Relaxed structures: Fm-3m Al(111) on P63mc ZnS(0001)A [4H polytype]

7 cells of Al(111) on 4 of ZnS(0001)A, with [12-3] along [11-20]; the film is strained by +2.0% and +2.0% in the plane and −1.4% along its normal. The learned potential PET-MAD placed the film on the substrate, for up to three pairs of terminations. DFT then relaxed up to 6 Å on each side of the interface, with the rest of the substrate held and the rest of the film rigid, and the same atoms of each slab alone.

The strained slab of Fm-3m Al(111) alone (Al42), relaxed in r2SCAN+rVV10:
42
Lattice="7.5918 0 0 -3.7959 6.5747 0 0 0 25.6" pbc="T T F"
Al 3.012 0.138 7.066
Al 5.724 1.077 7.066
Al 0.843 2.016 7.066
Al 3.555 2.955 7.066
Al -1.326 3.895 7.066
Al 1.385 4.834 7.066
Al 4.097 5.773 7.066
Al -0.262 0.766 9.377
Al 2.45 1.706 9.377
Al 5.161 2.645 9.377
Al 0.281 3.584 9.377
Al 2.992 4.523 9.377
Al -1.888 5.463 9.377
Al 0.823 6.402 9.377
Al 1.359 0.459 11.668
Al 4.071 1.399 11.668
Al -0.81 2.338 11.668
Al 1.902 3.277 11.668
Al 4.613 4.216 11.668
Al -0.267 5.156 11.668
Al 2.444 6.095 11.668
Al 2.986 0.146 13.932
Al 5.697 1.086 13.932
Al 0.817 2.025 13.932
Al 3.528 2.964 13.932
Al -1.352 3.903 13.932
Al 1.359 4.843 13.932
Al 4.071 5.782 13.932
Al -0.264 0.769 16.193
Al 2.447 1.708 16.193
Al 5.159 2.647 16.193
Al 0.278 3.587 16.193
Al 2.99 4.526 16.193
Al -1.891 5.465 16.193
Al 0.82 6.404 16.193
Al 1.361 0.449 18.484
Al 4.072 1.389 18.484
Al -0.808 2.328 18.484
Al 1.903 3.267 18.484
Al 4.614 4.206 18.484
Al -0.266 5.146 18.484
Al 2.446 6.085 18.484

The interface (Al42S32Zn32), relaxed in r2SCAN+rVV10:
106
Lattice="7.5918 0 0 -3.7959 6.5747 0 0 0 50.4" pbc="T T F"
S -1.9 3.336 6.748
S -3.764 6.56 6.746
S -0.039 6.561 6.749
Zn -1.901 5.486 7.635
Zn -0.384 1.977 7.677
Zn 4.178 1.977 7.677
Zn 1.894 5.923 7.679
S 0.001 2.197 9.948
S 3.793 2.196 9.949
S 1.897 5.48 9.95
S -1.899 5.483 9.989
Zn -1.899 3.304 10.741
Zn 1.897 3.291 10.726
Zn -3.784 6.572 10.741
Zn -0.013 6.571 10.741
S 0 0 13.065
S 3.796 0 13.065
S -1.898 3.287 13.065
S 1.898 3.287 13.065
Zn 1.898 1.096 13.844
Zn 5.694 1.096 13.844
Zn 0 4.383 13.844
Zn 3.796 4.383 13.844
S 1.898 1.096 16.175
S 5.694 1.096 16.175
S 0 4.383 16.175
S 3.796 4.383 16.175
Zn 0 0 16.954
Zn 3.796 0 16.954
Zn -1.898 3.287 16.954
Zn 1.898 3.287 16.954
S 0 0 19.277
S 3.796 0 19.277
S -1.898 3.287 19.277
S 1.898 3.287 19.277
Zn 0 2.192 20.056
Zn 3.796 2.192 20.056
Zn -1.898 5.479 20.056
Zn 1.898 5.479 20.056
S 0 2.192 22.387
S 3.796 2.192 22.387
S -1.898 5.479 22.387
S 1.898 5.479 22.387
Zn 0 0 23.166
Zn 3.796 0 23.166
Zn -1.898 3.287 23.166
Zn 1.898 3.287 23.166
S 3.821 0.021 25.482
S 7.557 0.011 25.481
S 1.897 3.287 25.512
S 5.699 3.252 25.482
Zn 1.889 1.043 26.234
Zn -0.042 4.413 26.237
Zn 3.843 4.402 26.236
Zn 5.692 1.095 26.392
S 1.867 1 28.553
S -0.07 4.45 28.557
S 3.888 4.408 28.556
S 5.691 1.093 28.747
Zn 1.897 3.284 28.74
Zn 3.764 0.022 29.616
Zn -1.868 3.296 29.616
Zn 3.787 6.54 29.625
S 1.908 3.28 31.073
Al 3.031 0.117 32.212
Al -1.391 3.896 32.218
Al 4.094 5.829 32.214
Al 5.711 1.084 32.276
Al 0.668 1.911 32.414
Al 3.712 2.885 32.416
Al 1.356 5.04 32.419
Al -0.29 0.704 34.634
Al 2.429 1.705 34.598
Al 5.216 2.666 34.64
Al 0.276 3.598 34.588
Al 2.99 4.512 34.589
Al -1.902 5.468 34.58
Al 0.776 6.45 34.639
Al 1.355 0.449 36.896
Al 4.066 1.388 36.896
Al -0.814 2.327 36.896
Al 1.897 3.267 36.896
Al 4.609 4.206 36.896
Al -0.272 5.145 36.896
Al 2.44 6.084 36.896
Al 2.982 0.136 39.16
Al 5.693 1.075 39.16
Al 0.813 2.014 39.16
Al 3.524 2.953 39.16
Al -1.356 3.893 39.16
Al 1.355 4.832 39.16
Al 4.067 5.771 39.16
Al -0.268 0.758 41.421
Al 2.443 1.698 41.421
Al 5.154 2.637 41.421
Al 0.274 3.576 41.421
Al 2.985 4.515 41.421
Al -1.895 5.455 41.421
Al 0.816 6.394 41.421
Al 1.357 0.439 43.712
Al 4.068 1.378 43.712
Al -0.812 2.317 43.712
Al 1.899 3.256 43.712
Al 4.61 4.196 43.712
Al -0.27 5.135 43.712
Al 2.441 6.074 43.712
